Relaxed point defects in Sc3Ti5N8 (R-3m)

Each is one defect in a periodic cell, named by the atoms that it adds and removes. Nearby atoms may have rearranged, and its site needn't be the most stable one. Unless it was free, the lattice is the bulk crystal's, which may come from another functional.

One Ti vacancy (N48Sc18Ti29), relaxed in r2SCAN:
95
Lattice="3.0515 -8.8089 5.0014 -6.103 -7.0471 -5.0014 6.103 -7.0471 -5.0014" pbc="T T T"
Sc 1.526 -13.213 -7.502
N 1.56 -16.727 -6.221
N -0.002 -14.095 -6.185
N 3.056 -14.134 -6.217
N -1.497 -11.425 -6.219
N 1.495 -11.429 -6.218
N -3.052 -8.791 -6.184
N -0.006 -8.836 -6.214
N 3.051 -8.805 -6.18
Ti 1.548 -20.272 -5.003
Ti 3.051 -17.618 -5.001
Ti -1.488 -14.956 -4.973
Ti 1.492 -14.951 -4.971
Ti 4.555 -14.964 -5
Ti 0.001 -12.382 -4.965
Ti 3.087 -12.3 -5.014
Ti -4.572 -9.663 -5
Ti -1.526 -9.69 -5.001
Ti 1.52 -9.717 -5.003
Ti 4.577 -9.69 -5.001
Ti 0.034 -7.078 -4.986
Ti 6.068 -7.08 -4.989
Ti 3.052 -7.049 -4.995
N 0.001 -15.918 -3.91
N -1.574 -13.184 -3.907
N 1.572 -13.186 -3.907
N 3.047 -21.102 -3.786
N 1.55 -18.509 -3.791
N 4.543 -18.508 -3.782
N 3.038 -15.844 -3.817
N 4.598 -13.233 -3.794
N 0.001 -10.589 -3.819
N 3.045 -10.553 -3.79
N 6.104 -10.575 -3.823
N -3.045 -10.543 -3.789
N -4.547 -7.951 -3.785
N -1.554 -7.955 -3.784
N 1.555 -7.953 -3.781
N 4.546 -7.948 -3.779
Ti 3.039 -19.35 -2.499
Sc -1.492 -16.68 -2.507
Sc 1.494 -16.679 -2.501
Sc 4.566 -16.721 -2.491
Sc -2.983 -14.095 -2.502
Sc 2.983 -14.093 -2.499
Ti 6.103 -14.094 -2.501
Sc -1.494 -11.51 -2.501
Sc 1.492 -11.508 -2.495
Sc 4.567 -11.464 -2.504
Ti -3.039 -8.838 -2.502
Sc 0.005 -8.828 -2.487
Ti 3.044 -8.821 -2.544
Sc 6.099 -8.821 -2.487
Sc -1.517 -6.17 -2.514
Sc 1.526 -6.166 -2.501
Sc 4.569 -6.162 -2.488
Ti 0.008 -3.512 -2.457
N 4.596 -14.955 -1.207
N 7.608 -14.956 -1.207
N 6.103 -12.373 -1.218
N -3.038 -12.345 -1.184
N 3.038 -12.343 -1.183
N -1.55 -9.68 -1.21
N 1.552 -9.684 -1.2
N 4.543 -9.686 -1.211
N 3.046 -7.086 -1.211
N 0.002 -7.046 -1.18
N -1.494 -4.384 -1.223
N 1.496 -4.38 -1.221
N 0.007 -1.78 -1.212
N -1.572 -15.003 -1.094
N 1.574 -15.004 -1.094
N -0.001 -12.271 -1.092
Ti -0.001 -15.807 -0.036
Ti -1.492 -13.237 -0.031
Ti 1.488 -13.233 -0.028
Ti 4.558 -13.223 0.001
Ti 3.051 -10.571 0
Ti 6.12 -10.606 -0.019
Ti -0.017 -10.536 0.019
Ti 1.545 -7.918 -0.001
Ti -0.001 -5.283 -0.006
Ti 3.018 -5.254 -0.015
N 0.002 -14.094 1.183
N 3.057 -14.055 1.211
N 6.1 -14.096 1.18
N 1.56 -11.455 1.211
N 4.551 -11.457 1.2
N 0 -8.769 1.218
N 3.065 -8.799 1.183
N 1.507 -6.186 1.207
Sc 0.004 -12.32 2.487
Sc 6.098 -12.314 2.487
Sc 1.536 -9.677 2.504
Sc 1.537 -4.421 2.491

One Sc vacancy (N48Sc17Ti30), relaxed in r2SCAN:
95
Lattice="3.0515 -8.8089 5.0014 -6.103 -7.0471 -5.0014 6.103 -7.0471 -5.0014" pbc="T T T"
Ti 0.002 -14.101 -9.987
Sc 1.517 -13.212 -7.481
Sc 3.047 -10.567 -7.496
N 1.549 -16.735 -6.21
N -0.004 -14.096 -6.179
N 3.051 -14.127 -6.199
N -1.5 -11.425 -6.22
N 1.496 -11.431 -6.204
N -3.044 -8.798 -6.185
N 0 -8.823 -6.212
N 3.045 -8.809 -6.18
Ti 3.056 -17.645 -5.016
Ti -1.509 -14.948 -4.995
Ti -0.021 -12.309 -5.021
Ti -1.533 -9.661 -5.005
Ti 1.526 -9.69 -5.001
Ti 4.584 -9.719 -4.998
Ti -3.074 -7.062 -4.977
Ti 3.073 -7.07 -4.981
Ti 1.57 -14.953 -4.944
Ti 4.537 -14.956 -4.947
Ti 3.055 -12.414 -4.94
N 3.053 -15.915 -3.899
N 3.052 -21.111 -3.795
N 1.551 -18.505 -3.802
N 4.549 -18.511 -3.793
N 0.013 -15.817 -3.789
N -1.496 -13.228 -3.799
N 1.465 -13.22 -3.835
N 4.637 -13.223 -3.836
N 0.007 -10.571 -3.823
N 3.051 -10.557 -3.791
N 6.096 -10.582 -3.818
N -3.05 -10.54 -3.794
N 4.551 -7.955 -3.783
N -4.553 -7.949 -3.779
N -1.554 -7.942 -3.795
N 1.555 -7.949 -3.799
Sc 0.004 -19.368 -2.506
Ti 3.044 -19.361 -2.528
Sc -1.514 -16.72 -2.487
Sc 1.561 -16.669 -2.503
Sc 4.543 -16.673 -2.502
Ti 0.098 -14.094 -2.497
Ti 6.005 -14.095 -2.504
Sc -1.513 -11.465 -2.516
Sc 1.56 -11.515 -2.5
Sc 4.542 -11.52 -2.498
Ti -3.06 -8.822 -2.471
Sc 0.005 -8.813 -2.506
Ti 3.059 -8.827 -2.473
Sc 6.099 -8.821 -2.496
Sc -1.526 -6.166 -2.501
Sc 1.535 -6.167 -2.522
Sc 4.577 -6.166 -2.501
N -1.496 -14.957 -1.201
N 1.466 -14.965 -1.165
N 4.638 -14.969 -1.167
N 7.599 -14.96 -1.203
N 0.013 -12.369 -1.212
N 6.09 -12.372 -1.212
N -3.05 -12.339 -1.187
N -1.551 -9.682 -1.217
N 1.554 -9.678 -1.208
N 4.551 -9.684 -1.2
N 3.051 -7.077 -1.207
N 0.005 -7.048 -1.188
N -1.498 -4.39 -1.207
N 1.501 -4.383 -1.223
N -0.001 -1.793 -1.207
N 3.05 -12.274 -1.103
Ti 3.048 -15.775 -0.061
Ti 1.566 -13.232 -0.054
Ti 4.533 -13.236 -0.058
Ti -1.505 -13.237 -0.004
Ti 7.612 -13.24 -0.006
Ti 0 -10.571 0
Ti 6.103 -10.571 0
Ti 3.047 -10.543 0.014
Ti 1.505 -7.904 0.004
Ti 0.022 -5.27 -0.025
Ti 3.049 -5.278 -0.016
Ti 1.526 -2.643 0
N -0.005 -14.093 1.188
N 3.052 -14.061 1.197
N 6.107 -14.093 1.178
N 1.551 -11.46 1.217
N 4.554 -11.453 1.208
N -0.013 -8.772 1.212
N 3.05 -8.802 1.187
N 1.496 -6.185 1.201
Ti 3.06 -12.32 2.471
Sc 1.513 -9.676 2.516
Sc 3.051 -7.047 2.501
Sc 1.514 -4.422 2.487
